Relaxed point defects in SnCa3Te4 (R-3m)

Each is one defect in a periodic cell, named by the atoms that it adds and removes. Nearby atoms may have rearranged, and its site needn't be the most stable one. Unless it was free, the lattice is the bulk crystal's, which may come from another functional.

One interstitial Sn atom (Ca21Sn8Te28, charge +1, atomic moments summing to 0.6 μB), relaxed in r2SCAN:
57
Lattice="-11.2852 -3.9093 0 -9.0282 7.8186 0 -2.257 -1.3031 -14.8194" pbc="T T T"
Sn -18.196 2.397 -14.8
Sn -11.288 6.511 -14.794
Sn -11.311 -1.401 -14.742
Sn -15.738 -1.269 -14.733
Sn -15.844 4.53 -14.336
Te -20.329 1.285 -12.96
Te -11.307 1.284 -12.951
Te -13.572 -2.62 -12.932
Te -15.78 1.157 -12.88
Te -6.81 1.357 -12.804
Te -13.311 5.254 -12.797
Te -9.289 -2.556 -12.721
Ca -11.382 -3.958 -10.982
Ca -18.048 0.024 -11.01
Ca -13.549 -0.042 -11.035
Ca -9.052 -0.001 -10.991
Ca -4.517 -0.003 -11.019
Ca -11.265 3.833 -10.983
Ca -15.796 3.873 -11.031
Te -15.795 -1.318 -9.217
Te -11.31 -1.318 -9.206
Te -6.773 -1.327 -9.238
Te -18.061 2.601 -9.231
Te -13.557 2.57 -9.224
Te -9.008 2.591 -9.211
Te -11.302 6.468 -9.187
Ca -13.544 -2.639 -7.395
Ca -9.025 -2.612 -7.413
Ca -15.807 1.274 -7.391
Ca -11.296 1.277 -7.404
Ca -6.751 1.293 -7.4
Ca -13.571 5.187 -7.384
Ca -9.014 5.198 -7.39
Te -11.243 -3.917 -5.577
Te -13.535 -0.066 -5.567
Te -9.023 0.009 -5.586
Te -4.519 0.009 -5.587
Te -15.831 3.87 -5.593
Te -11.283 3.881 -5.62
Te -6.77 3.899 -5.553
Ca -11.201 -1.308 -3.78
Ca -6.786 -1.319 -3.803
Ca -13.546 2.497 -3.819
Ca -9.081 2.639 -3.796
Ca -4.523 2.581 -3.756
Ca -11.232 6.521 -3.835
Ca -18.042 2.593 -3.734
Te -13.49 5.129 -2.333
Te -2.123 1.304 -1.966
Te -6.908 1.313 -1.945
Te -8.978 -2.637 -1.84
Te -15.81 1.285 -1.838
Te -11.287 1.282 -1.844
Te -9.029 5.188 -1.846
Sn -4.526 0.794 -0.297
Sn -11.137 3.711 -0.024
Sn -6.847 3.938 -0.001

Te in place of one Ca atom (Ca20Sn7Te29, charge +2), relaxed in r2SCAN:
56
Lattice="-11.2852 -3.9093 0 -9.0282 7.8186 0 -2.257 -1.3031 -14.8194" pbc="T T T"
Sn -13.533 -5.152 -14.748
Sn -6.828 -1.312 -14.749
Sn -13.495 2.558 -14.742
Te -13.566 -2.608 -12.967
Te -9.023 -2.621 -12.973
Te -15.803 1.23 -13.016
Te -20.268 1.325 -13.005
Te -11.28 1.316 -12.968
Te -6.843 1.34 -13.005
Te -13.555 5.209 -12.96
Ca -11.281 -3.903 -11.077
Ca -18.06 -0.003 -11.066
Ca -13.531 -0.011 -11.065
Ca -9.056 -0.004 -11.062
Ca -4.526 0 -11.079
Ca -15.803 3.906 -11.077
Ca -11.297 3.912 -11.084
Te -15.799 -1.306 -9.265
Te -6.775 -1.295 -9.272
Te -18.049 2.602 -9.267
Te -13.54 2.604 -9.269
Te -9.041 2.617 -9.265
Te -11.282 6.516 -9.282
Te -11.286 -1.32 -9.246
Ca -13.541 -2.618 -7.416
Ca -9.015 -2.605 -7.424
Ca -15.797 1.303 -7.415
Ca -11.293 1.296 -7.427
Ca -6.773 1.317 -7.431
Ca -13.536 5.221 -7.431
Ca -9.03 5.222 -7.421
Te -13.537 -0.001 -5.574
Te -9.022 0.011 -5.588
Te -15.791 3.921 -5.576
Te -6.771 3.911 -5.57
Te -11.319 -3.927 -5.519
Te -4.468 -0.021 -5.532
Te -11.28 3.961 -5.526
Ca -11.256 -1.284 -3.774
Ca -6.773 -1.281 -3.772
Ca -18.03 2.625 -3.765
Ca -13.538 2.589 -3.773
Ca -9.02 2.596 -3.771
Ca -4.521 2.616 -3.766
Te -11.273 6.502 -3.463
Te -9.012 -2.599 -1.871
Te -2.238 1.207 -1.932
Te -15.789 1.304 -1.869
Te -11.281 1.307 -1.867
Te -6.766 1.314 -1.861
Te -13.466 5.265 -1.929
Te -9.093 5.26 -1.921
Sn -9.024 -0.001 -0.038
Sn -13.489 0.108 -0.002
Sn -6.691 3.826 -0.001
Sn -15.922 3.889 0.001

Te in place of one Ca atom (Ca20Sn7Te29, charge -2), relaxed in r2SCAN:
56
Lattice="-11.2852 -3.9093 0 -9.0282 7.8186 0 -2.257 -1.3031 -14.8194" pbc="T T T"
Sn -15.928 -1.251 -14.753
Sn -11.299 -1.305 -14.788
Sn -6.819 -1.295 -14.804
Sn -13.586 2.648 -14.814
Sn -11.29 6.474 -14.796
Te -9.102 -2.676 -12.927
Te -13.549 -2.607 -12.935
Te -20.39 1.261 -12.893
Te -15.852 1.321 -12.866
Te -11.333 1.269 -12.922
Te -6.746 1.258 -12.856
Te -13.567 5.22 -12.926
Ca -9.064 -0.095 -11.154
Ca -11.332 -3.961 -11.059
Ca -18.061 -0.039 -11.087
Ca -13.572 -0.02 -11.065
Ca -4.462 0.019 -11.088
Ca -15.81 3.902 -11.096
Ca -11.342 3.87 -11.095
Te -11.313 -1.333 -9.256
Te -6.692 -1.292 -9.336
Te -9.056 2.439 -9.348
Te -18.034 2.563 -9.298
Te -15.773 -1.326 -9.201
Te -13.58 2.589 -9.234
Te -11.323 6.449 -9.241
Ca -8.825 -2.456 -7.543
Ca -9.113 4.863 -7.537
Ca -11.343 1.249 -7.394
Ca -15.836 1.288 -7.382
Ca -6.791 1.294 -7.422
Ca -13.523 5.193 -7.329
Ca -13.503 -2.757 -7.167
Te -19.876 3.595 -6.322
Te -9.077 -0.028 -5.552
Te -4.701 -0.014 -5.619
Te -11.295 3.825 -5.591
Te -13.586 0.005 -5.54
Te -15.816 3.891 -5.544
Te -6.794 3.859 -5.547
Te -1.165 0.039 -4.082
Ca -18.3 2.669 -3.761
Ca -6.76 -1.314 -3.721
Ca -4.517 2.519 -3.734
Ca -9.075 2.633 -3.722
Ca -13.542 2.652 -3.724
Ca -11.305 -1.149 -3.602
Te -9.018 -2.589 -1.855
Te -15.858 1.312 -1.923
Te -6.806 1.292 -1.865
Te -11.315 1.377 -1.806
Te -13.568 5.215 -1.821
Te -8.979 5.095 -1.711
Te -2.391 1.46 -1.597
Sn -15.73 3.921 -0.107
Sn -6.851 3.931 -0.016

Te in place of one Ca atom (Ca20Sn7Te29, charge -4), loosely relaxed in r2SCAN:
56
Lattice="-11.2852 -3.9093 0 -9.0282 7.8186 0 -2.257 -1.3031 -14.8194" pbc="T T T"
Sn -15.945 -1.129 -14.679
Sn -8.892 2.505 -14.641
Te -13.544 5.188 -12.975
Te -9.088 -2.562 -12.912
Te -13.545 -2.517 -12.927
Te -20.3 1.207 -12.895
Te -11.291 1.265 -12.897
Te -15.818 1.507 -12.798
Te -6.599 1.2 -12.71
Ca -11.304 -3.944 -11.163
Ca -18.045 0.01 -11.099
Ca -13.571 0.035 -11.097
Ca -9.022 0.005 -11.092
Ca -4.349 -0.033 -11.112
Ca -11.29 3.895 -11.148
Ca -15.792 4.015 -11.088
Te -11.289 -1.276 -9.324
Te -6.646 -1.232 -9.288
Te -18.017 2.605 -9.302
Te -9.038 2.594 -9.251
Te -11.267 6.474 -9.254
Te -15.788 -1.28 -9.226
Te -13.549 2.641 -9.228
Ca -8.836 -2.503 -7.577
Ca -13.562 -2.624 -7.415
Ca -15.817 1.321 -7.405
Ca -11.302 1.26 -7.409
Ca -6.802 1.323 -7.388
Ca -9.062 5.201 -7.409
Ca -13.502 5.222 -7.306
Te -11.032 -3.759 -6.125
Te -13.585 -0.031 -5.564
Te -9.064 -0.05 -5.578
Te -4.584 0.057 -5.62
Te -11.291 3.805 -5.615
Te -15.815 3.879 -5.56
Te -6.835 3.938 -5.572
Ca -11.532 -1.732 -3.754
Ca -6.733 -1.316 -3.764
Ca -9.101 2.517 -3.747
Ca -18.522 2.626 -3.737
Ca -13.536 2.628 -3.725
Ca -4.605 2.623 -3.737
Te -10.353 7.035 -3.298
Te -9.001 -2.573 -1.934
Te -11.346 1.222 -1.902
Te -6.77 1.217 -1.895
Te -15.877 1.418 -1.91
Te -13.568 5.196 -1.836
Te -2.559 1.852 -1.562
Te -8.675 4.67 -1.555
Sn -9.421 7.544 -0.699
Sn -15.779 3.953 -0.122
Sn -9.113 -0.065 -0.004
Sn -4.505 0.011 -0.044
Sn -11.288 3.829 -0.041

Te in place of one Ca atom (Ca20Sn7Te29, charge -3, atomic moments summing to 0.6 μB), loosely relaxed in r2SCAN:
56
Lattice="-11.2852 -3.9093 0 -9.0282 7.8186 0 -2.257 -1.3031 -14.8194" pbc="T T T"
Sn -15.87 -1.113 -14.722
Sn -8.865 2.542 -14.67
Te -13.552 5.186 -12.989
Te -9.077 -2.567 -12.931
Te -13.553 -2.528 -12.943
Te -20.313 1.207 -12.902
Te -11.296 1.28 -12.93
Te -6.647 1.224 -12.799
Te -15.811 1.465 -12.843
Ca -11.31 -3.939 -11.162
Ca -18.053 0.003 -11.105
Ca -13.565 0.026 -11.102
Ca -9.029 0.003 -11.1
Ca -4.406 -0.022 -11.12
Ca -11.296 3.891 -11.139
Ca -15.8 3.985 -11.096
Te -11.294 -1.287 -9.319
Te -6.685 -1.26 -9.287
Te -18.037 2.602 -9.307
Te -9.033 2.59 -9.259
Te -11.283 6.485 -9.276
Te -15.798 -1.289 -9.247
Te -13.551 2.635 -9.238
Ca -8.904 -2.55 -7.548
Ca -13.564 -2.623 -7.426
Ca -15.815 1.315 -7.418
Ca -11.299 1.279 -7.407
Ca -6.784 1.305 -7.393
Ca -9.071 5.203 -7.427
Ca -13.505 5.225 -7.317
Te -11.108 -3.807 -6.005
Te -9.059 -0.061 -5.584
Te -13.576 -0.024 -5.575
Te -4.552 0.05 -5.604
Te -11.278 3.837 -5.599
Te -15.822 3.878 -5.565
Te -6.832 3.941 -5.592
Ca -6.729 -1.314 -3.769
Ca -9.081 2.499 -3.783
Ca -4.613 2.641 -3.769
Ca -11.463 -1.648 -3.747
Ca -18.417 2.645 -3.73
Ca -13.531 2.627 -3.744
Te -10.43 6.966 -2.964
Te -9.006 -2.575 -1.921
Te -11.328 1.231 -1.908
Te -6.762 1.231 -1.893
Te -15.86 1.402 -1.908
Te -13.621 5.169 -1.828
Te -2.529 1.82 -1.652
Te -8.686 4.703 -1.652
Sn -9.311 7.636 -0.457
Sn -4.532 -0.017 -0.073
Sn -11.29 3.849 -0.052
Sn -15.797 3.946 -0.117
Sn -9.084 -0.032 -0.001

Ca in place of one Te atom (Ca22Sn7Te27, charge +2), relaxed in r2SCAN:
56
Lattice="-11.2852 -3.9093 0 -9.0282 7.8186 0 -2.257 -1.3031 -14.8194" pbc="T T T"
Sn -7.178 -1.064 -14.553
Sn -13.153 -5.03 -14.518
Sn -13.547 2.137 -14.546
Te -13.533 -2.57 -12.922
Te -9.08 -2.598 -12.917
Te -15.807 1.233 -12.918
Te -20.236 1.326 -12.89
Te -11.277 1.254 -12.91
Te -6.821 1.343 -12.921
Ca -4.516 -0.004 -11.09
Ca -15.799 3.899 -11.084
Ca -11.285 3.92 -11.092
Ca -11.311 -3.895 -11
Ca -18.052 -0.006 -10.986
Ca -13.529 0.001 -10.998
Ca -9.034 -0.022 -11.006
Te -6.75 -1.316 -9.287
Te -13.544 2.631 -9.277
Te -9.051 2.607 -9.251
Te -11.311 6.503 -9.269
Te -15.797 -1.321 -9.243
Te -11.281 -1.301 -9.204
Te -18.038 2.62 -9.248
Ca -13.54 -2.607 -7.388
Ca -9.005 -2.591 -7.378
Ca -15.792 1.313 -7.375
Ca -11.294 1.303 -7.379
Ca -6.782 1.298 -7.391
Ca -13.557 5.213 -7.401
Ca -9.029 5.206 -7.403
Te -11.265 -3.916 -5.585
Te -4.521 0.016 -5.574
Te -11.301 3.905 -5.58
Te -6.77 3.899 -5.554
Te -13.536 0.006 -5.547
Te -9.027 0.011 -5.524
Te -15.802 3.923 -5.539
Ca -11.278 6.52 -3.85
Ca -11.288 -1.35 -3.746
Ca -6.732 -1.278 -3.737
Ca -18.061 2.596 -3.743
Ca -13.547 2.623 -3.743
Ca -4.493 2.608 -3.739
Ca -9.063 2.65 -3.747
Te -2.254 1.299 -1.883
Te -13.524 5.219 -1.907
Te -9.028 5.236 -1.881
Te -8.991 -2.603 -1.838
Te -15.798 1.302 -1.846
Te -11.282 1.282 -1.823
Te -6.795 1.355 -1.815
Sn -13.608 -0.108 -0.058
Sn -15.674 3.905 -0.068
Sn -6.839 4.023 -0.052
Ca -11.304 6.507 -0.096
Sn -9.043 -0.029 -0.019

Ca in place of one Te atom (Ca22Sn7Te27, charge +4), relaxed in r2SCAN:
56
Lattice="-11.2852 -3.9093 0 -9.0282 7.8186 0 -2.257 -1.3031 -14.8194" pbc="T T T"
Sn -13.113 -4.979 -14.671
Sn -11.307 -1.305 -14.731
Sn -7.22 -1.045 -14.651
Sn -13.53 2.118 -14.664
Te -13.561 -2.611 -12.914
Te -9.038 -2.608 -12.912
Te -20.295 1.322 -12.914
Te -15.787 1.275 -12.921
Te -11.294 1.311 -12.915
Te -6.807 1.308 -12.921
Ca -11.325 -3.896 -10.992
Ca -18.057 0.005 -10.99
Ca -13.517 0.019 -10.99
Ca -9.034 -0.04 -11.001
Ca -4.528 0.194 -10.904
Ca -15.957 3.805 -10.912
Ca -11.124 3.826 -10.907
Te -6.734 -1.327 -9.31
Te -13.541 2.657 -9.294
Te -11.34 6.494 -9.297
Te -11.283 -1.304 -9.217
Te -15.796 -1.22 -9.183
Te -18.124 2.582 -9.186
Te -8.974 2.551 -9.196
Ca -13.524 -2.594 -7.385
Ca -9.013 -2.576 -7.373
Ca -11.295 1.275 -7.372
Ca -13.566 5.213 -7.395
Ca -9.058 5.177 -7.365
Ca -15.796 1.348 -7.326
Ca -6.759 1.291 -7.348
Te -11.259 -3.919 -5.585
Te -4.509 0.023 -5.577
Te -11.319 3.878 -5.578
Te -13.533 0.01 -5.537
Te -9.023 0.008 -5.494
Te -15.816 3.944 -5.524
Te -6.776 3.898 -5.526
Ca -11.276 6.51 -3.926
Ca -11.295 -1.355 -3.785
Ca -6.717 -1.267 -3.766
Ca -18.051 2.593 -3.752
Ca -13.567 2.612 -3.755
Ca -9.071 2.647 -3.775
Ca -4.5 2.629 -3.753
Te -2.259 1.343 -1.913
Te -13.56 5.198 -1.933
Te -9.005 5.209 -1.905
Te -9.042 -2.588 -1.779
Te -15.793 1.311 -1.82
Te -11.272 1.311 -1.767
Te -6.776 1.302 -1.762
Ca -11.306 6.525 -0.338
Sn -13.64 -0.104 -0.031
Sn -15.639 3.878 -0.032
Sn -6.808 4.058 -0.029

Ca in place of one Te atom (Ca22Sn7Te27, charge -2), loosely relaxed in r2SCAN:
56
Lattice="-11.2852 -3.9093 0 -9.0282 7.8186 0 -2.257 -1.3031 -14.8194" pbc="T T T"
Sn -15.78 -1.34 -14.818
Ca -13.541 2.652 -14.817
Sn -6.491 -1.471 -14.562
Sn -11.572 6.352 -14.58
Te -15.806 1.28 -12.958
Te -11.274 1.276 -12.97
Te -13.546 -2.557 -12.933
Te -9.055 -2.619 -12.94
Te -20.303 1.315 -12.938
Te -6.8 1.344 -12.937
Sn -13.545 5.168 -12.9
Ca -4.523 -0.034 -11.152
Ca -11.305 -3.913 -11.118
Ca -18.052 0.022 -11.126
Ca -13.556 0.009 -11.118
Ca -9.042 0.006 -11.128
Ca -15.775 3.922 -11.146
Ca -11.317 3.936 -11.149
Te -15.804 -1.297 -9.254
Te -11.289 -1.295 -9.257
Te -18.048 2.623 -9.257
Te -9.04 2.618 -9.268
Te -6.798 -1.285 -9.24
Te -13.54 2.597 -9.241
Te -11.274 6.532 -9.23
Ca -13.544 -2.592 -7.419
Ca -9.027 -2.593 -7.415
Ca -15.798 1.309 -7.417
Ca -11.286 1.314 -7.418
Ca -6.783 1.32 -7.427
Ca -13.553 5.226 -7.439
Ca -9.027 5.227 -7.426
Te -11.283 -3.891 -5.579
Te -13.539 0.004 -5.568
Te -9.034 0.012 -5.586
Te -4.515 0.019 -5.595
Te -15.797 3.922 -5.587
Te -11.302 3.934 -5.597
Te -6.778 3.93 -5.586
Ca -11.261 -1.29 -3.684
Ca -6.735 -1.272 -3.698
Ca -18.064 2.628 -3.708
Ca -13.537 2.617 -3.721
Ca -9.053 2.628 -3.738
Ca -4.531 2.605 -3.706
Ca -11.29 6.54 -3.714
Te -8.94 -2.573 -1.934
Te -15.799 1.31 -1.899
Te -11.288 1.314 -1.875
Te -2.255 1.332 -1.923
Te -6.851 1.374 -1.946
Te -13.524 5.192 -1.913
Te -9.038 5.211 -1.922
Sn -8.97 -0.038 -0.057
Sn -6.774 3.85 -0.039
Sn -15.856 3.938 -0.045

Ca in place of one Te atom (Ca22Sn7Te27, charge -4), loosely relaxed in r2SCAN:
56
Lattice="-11.2852 -3.9093 0 -9.0282 7.8186 0 -2.257 -1.3031 -14.8194" pbc="T T T"
Sn -13.515 2.723 -14.297
Sn -11.366 6.475 -13.498
Te -9.219 -2.664 -12.955
Te -20.005 1.048 -12.964
Te -6.757 1.231 -13.001
Te -13.736 -2.148 -12.929
Te -15.869 1.315 -12.949
Te -11.169 1.283 -12.882
Sn -13.627 4.987 -12.519
Ca -11.56 -4.021 -11.324
Ca -8.986 -0.074 -11.168
Ca -4.457 -0.067 -11.158
Ca -17.984 -0.145 -11.09
Ca -15.982 3.872 -11.089
Ca -11.177 3.968 -11.063
Ca -13.547 0.16 -11.044
Te -11.313 -1.332 -9.311
Te -18.159 2.579 -9.266
Te -15.779 -1.313 -9.224
Te -6.813 -1.282 -9.25
Te -13.588 2.613 -9.177
Te -9.027 2.561 -9.239
Te -11.313 6.535 -9.126
Ca -9.048 -2.587 -7.467
Ca -11.328 1.27 -7.466
Ca -13.541 -2.572 -7.425
Ca -15.857 1.336 -7.431
Ca -6.8 1.321 -7.438
Ca -13.616 5.217 -7.448
Ca -9.076 5.215 -7.444
Te -4.579 0.029 -5.656
Te -11.345 3.886 -5.662
Te -11.271 -3.869 -5.649
Te -13.587 0.038 -5.644
Te -9.046 0.037 -5.636
Te -15.865 3.928 -5.591
Te -6.865 3.962 -5.619
Ca -11.299 6.536 -3.951
Ca -11.232 -1.258 -3.783
Ca -4.664 2.675 -3.817
Ca -6.8 -1.26 -3.706
Ca -13.565 2.609 -3.74
Ca -18.165 2.667 -3.664
Ca -9.12 2.681 -3.677
Te -13.623 -2.372 -2.295
Te -11.333 1.241 -1.989
Te -15.88 1.344 -1.981
Te -6.854 1.344 -1.977
Te -13.549 5.228 -2.049
Te -9.184 5.316 -1.969
Te -9.013 -2.548 -1.91
Ca -2.589 -0.724 -0.505
Sn -13.57 0.01 -0.082
Sn -9.07 0.02 -0.103
Sn -6.673 3.828 0.001
Sn -15.826 4.046 -0.046

Ca in place of one Te atom (Ca22Sn7Te27, charge +3, atomic moments summing to 0.3 μB), relaxed in r2SCAN:
56
Lattice="-11.2852 -3.9093 0 -9.0282 7.8186 0 -2.257 -1.3031 -14.8194" pbc="T T T"
Sn -11.3 -1.315 -14.775
Sn -13.119 -4.988 -14.619
Sn -7.21 -1.043 -14.617
Sn -13.539 2.111 -14.625
Te -13.541 -2.585 -12.914
Te -9.061 -2.598 -12.91
Te -20.268 1.328 -12.902
Te -15.796 1.251 -12.917
Te -11.287 1.28 -12.909
Te -6.818 1.331 -12.916
Ca -11.317 -3.894 -10.985
Ca -18.055 0.002 -10.981
Ca -13.525 0.013 -10.983
Ca -9.037 -0.027 -10.993
Ca -4.523 0.062 -11.003
Ca -15.852 3.869 -11.002
Ca -11.239 3.893 -11.003
Te -6.752 -1.316 -9.279
Te -13.546 2.637 -9.264
Te -11.318 6.506 -9.264
Te -15.795 -1.286 -9.22
Te -11.284 -1.301 -9.203
Te -18.069 2.607 -9.222
Te -9.028 2.59 -9.231
Ca -13.536 -2.6 -7.388
Ca -9.012 -2.588 -7.379
Ca -15.797 1.325 -7.361
Ca -11.295 1.293 -7.379
Ca -6.774 1.3 -7.379
Ca -13.561 5.215 -7.397
Ca -9.039 5.197 -7.391
Te -11.263 -3.918 -5.581
Te -4.52 0.021 -5.571
Te -11.308 3.894 -5.577
Te -13.536 0.009 -5.54
Te -9.027 0.009 -5.509
Te -15.811 3.932 -5.53
Te -6.774 3.899 -5.54
Ca -11.279 6.517 -3.878
Ca -11.296 -1.354 -3.758
Ca -9.067 2.649 -3.755
Ca -6.724 -1.272 -3.744
Ca -18.058 2.591 -3.741
Ca -13.558 2.621 -3.743
Ca -4.496 2.62 -3.741
Te -2.259 1.315 -1.891
Te -13.536 5.212 -1.912
Te -9.022 5.224 -1.885
Te -9.016 -2.6 -1.804
Te -15.795 1.308 -1.828
Te -11.279 1.295 -1.792
Te -6.782 1.334 -1.788
Ca -11.307 6.515 -0.172
Sn -13.629 -0.11 -0.037
Sn -15.646 3.89 -0.041
Sn -6.825 4.047 -0.032

Ca in place of one Te atom (Ca22Sn7Te27, charge +1, atomic moments summing to 0.5 μB), relaxed in r2SCAN:
56
Lattice="-11.2852 -3.9093 0 -9.0282 7.8186 0 -2.257 -1.3031 -14.8194" pbc="T T T"
Sn -7.191 -1.041 -14.592
Sn -13.615 2.239 -14.282
Sn -13.338 -5.055 -14.143
Te -9.071 -2.591 -12.929
Te -13.498 -2.482 -12.872
Te -15.866 1.151 -12.86
Te -20.201 1.333 -12.855
Te -11.247 1.256 -12.876
Te -6.814 1.34 -12.922
Ca -11.324 3.954 -11.168
Ca -4.474 -0.01 -11.139
Ca -15.787 3.853 -11.144
Ca -11.285 -3.884 -10.989
Ca -13.528 0.032 -10.967
Ca -9.027 -0.015 -11.014
Ca -18.069 -0.032 -10.949
Te -6.728 -1.331 -9.327
Te -13.537 2.647 -9.268
Te -9.072 2.61 -9.25
Te -11.299 6.508 -9.266
Te -15.792 -1.341 -9.23
Te -11.269 -1.302 -9.195
Te -18.02 2.622 -9.242
Ca -13.532 -2.614 -7.388
Ca -8.981 -2.59 -7.387
Ca -15.785 1.3 -7.377
Ca -11.285 1.304 -7.381
Ca -6.783 1.292 -7.408
Ca -13.555 5.22 -7.413
Ca -9.016 5.2 -7.412
Te -11.251 -3.925 -5.604
Te -13.529 -0.004 -5.564
Te -9.008 0.011 -5.554
Te -4.518 0.012 -5.589
Te -15.783 3.905 -5.559
Te -11.294 3.91 -5.593
Te -6.77 3.895 -5.554
Ca -11.269 6.523 -3.857
Ca -11.256 -1.363 -3.74
Ca -6.734 -1.294 -3.741
Ca -18.057 2.608 -3.727
Ca -13.524 2.604 -3.736
Ca -9.079 2.637 -3.735
Ca -4.483 2.604 -3.748
Te -8.925 -2.593 -1.889
Te -11.283 1.206 -1.908
Te -15.789 1.296 -1.856
Te -2.266 1.294 -1.92
Te -13.528 5.219 -1.935
Te -9.022 5.224 -1.896
Te -6.772 1.371 -1.814
Ca -11.32 6.507 -0.159
Sn -13.571 -0.079 -0.114
Sn -9.1 -0.045 -0.117
Sn -15.753 3.953 -0.134
Sn -6.878 4.036 -0.057

Sn in place of one Te atom (Ca21Sn8Te27, charge -2), loosely relaxed in r2SCAN:
56
Lattice="-11.2852 -3.9093 0 -9.0282 7.8186 0 -2.257 -1.3031 -14.8194" pbc="T T T"
Sn -6.533 -1.427 -14.602
Sn -13.549 2.879 -14.605
Sn -11.514 6.39 -14.614
Te -13.555 -2.581 -12.937
Te -9.057 -2.619 -12.945
Te -20.309 1.306 -12.94
Te -15.82 1.285 -12.946
Te -11.275 1.287 -12.937
Te -6.788 1.322 -12.939
Sn -13.544 5.216 -12.903
Ca -11.297 -3.914 -11.126
Ca -18.064 0.001 -11.121
Ca -13.556 0.004 -11.126
Ca -9.028 -0.001 -11.128
Ca -4.529 -0.009 -11.131
Ca -15.797 3.909 -11.139
Ca -11.301 3.914 -11.129
Te -15.802 -1.3 -9.251
Te -11.286 -1.302 -9.263
Te -18.053 2.611 -9.254
Te -9.033 2.607 -9.253
Te -6.789 -1.297 -9.245
Te -13.547 2.59 -9.245
Te -11.279 6.526 -9.242
Ca -13.54 -2.602 -7.421
Ca -9.025 -2.604 -7.415
Ca -15.801 1.305 -7.411
Ca -11.294 1.299 -7.417
Ca -6.777 1.309 -7.417
Ca -13.55 5.216 -7.436
Ca -9.026 5.216 -7.425
Te -11.284 -3.916 -5.594
Te -13.551 -0.009 -5.577
Te -9.033 0.004 -5.599
Te -4.511 0.008 -5.595
Te -15.787 3.917 -5.581
Te -11.299 3.922 -5.601
Te -6.78 3.921 -5.58
Ca -11.262 -1.337 -3.718
Ca -6.747 -1.265 -3.709
Ca -18.047 2.633 -3.716
Ca -13.518 2.602 -3.707
Ca -9.071 2.62 -3.719
Ca -4.529 2.6 -3.708
Ca -11.283 6.521 -3.71
Te -8.936 -2.577 -1.934
Te -11.294 1.209 -1.949
Te -15.797 1.306 -1.899
Te -2.261 1.311 -1.92
Te -6.849 1.374 -1.947
Te -13.532 5.209 -1.911
Te -9.012 5.229 -1.922
Sn -13.492 0.008 -0.051
Sn -9.025 0.006 -0.104
Sn -6.804 3.867 -0.043
Sn -15.831 3.952 -0.047

Sn in place of one Te atom (Ca21Sn8Te27, charge -1, atomic moments summing to 0.6 μB), relaxed in r2SCAN:
56
Lattice="-11.2852 -3.9093 0 -9.0282 7.8186 0 -2.257 -1.3031 -14.8194" pbc="T T T"
Sn -6.565 -1.366 -14.608
Sn -13.521 2.82 -14.595
Sn -11.469 6.44 -14.648
Te -13.549 -2.602 -12.957
Te -9.034 -2.601 -12.965
Te -20.324 1.313 -12.954
Te -15.801 1.299 -12.964
Te -11.297 1.296 -12.965
Te -6.791 1.309 -12.965
Sn -13.54 5.224 -12.943
Ca -11.291 -3.913 -11.121
Ca -18.069 0.008 -11.122
Ca -13.556 -0.001 -11.116
Ca -9.033 -0.006 -11.118
Ca -4.536 0.022 -11.107
Ca -15.803 3.902 -11.103
Ca -11.285 3.891 -11.101
Te -15.809 -1.295 -9.259
Te -11.289 -1.307 -9.268
Te -6.788 -1.299 -9.255
Te -18.057 2.606 -9.259
Te -9.029 2.601 -9.263
Te -11.293 6.519 -9.267
Te -13.546 2.59 -9.247
Ca -13.545 -2.605 -7.42
Ca -9.029 -2.606 -7.411
Ca -15.801 1.305 -7.404
Ca -11.291 1.295 -7.412
Ca -6.776 1.303 -7.411
Ca -13.552 5.215 -7.43
Ca -9.034 5.215 -7.422
Te -11.291 -3.914 -5.588
Te -13.547 -0.008 -5.573
Te -9.031 0 -5.586
Te -4.512 0.002 -5.588
Te -15.793 3.915 -5.578
Te -11.297 3.916 -5.594
Te -6.78 3.916 -5.58
Ca -11.269 -1.322 -3.722
Ca -6.75 -1.282 -3.714
Ca -18.053 2.623 -3.726
Ca -13.527 2.608 -3.716
Ca -9.051 2.614 -3.721
Ca -4.528 2.603 -3.726
Ca -11.288 6.514 -3.72
Te -8.964 -2.587 -1.915
Te -11.287 1.247 -1.905
Te -15.799 1.3 -1.889
Te -6.809 1.342 -1.907
Te -2.279 1.313 -1.895
Te -13.531 5.204 -1.896
Te -9.023 5.218 -1.908
Sn -13.5 0.012 -0.054
Sn -9.016 -0.004 -0.092
Sn -6.804 3.892 -0.064
Sn -15.82 3.954 -0.061
